Relaxed crystal structures

HfCoSb (F-43m), relaxed in PBE:
{"group": "F-43m", "cell": {"a": 6.071}, "sites": [["Hf", "4a", 0, 0, 0], ["Co", "4c", 0.25, 0.25, 0.25], ["Sb", "4b", 0.5, 0.5, 0.5]]}
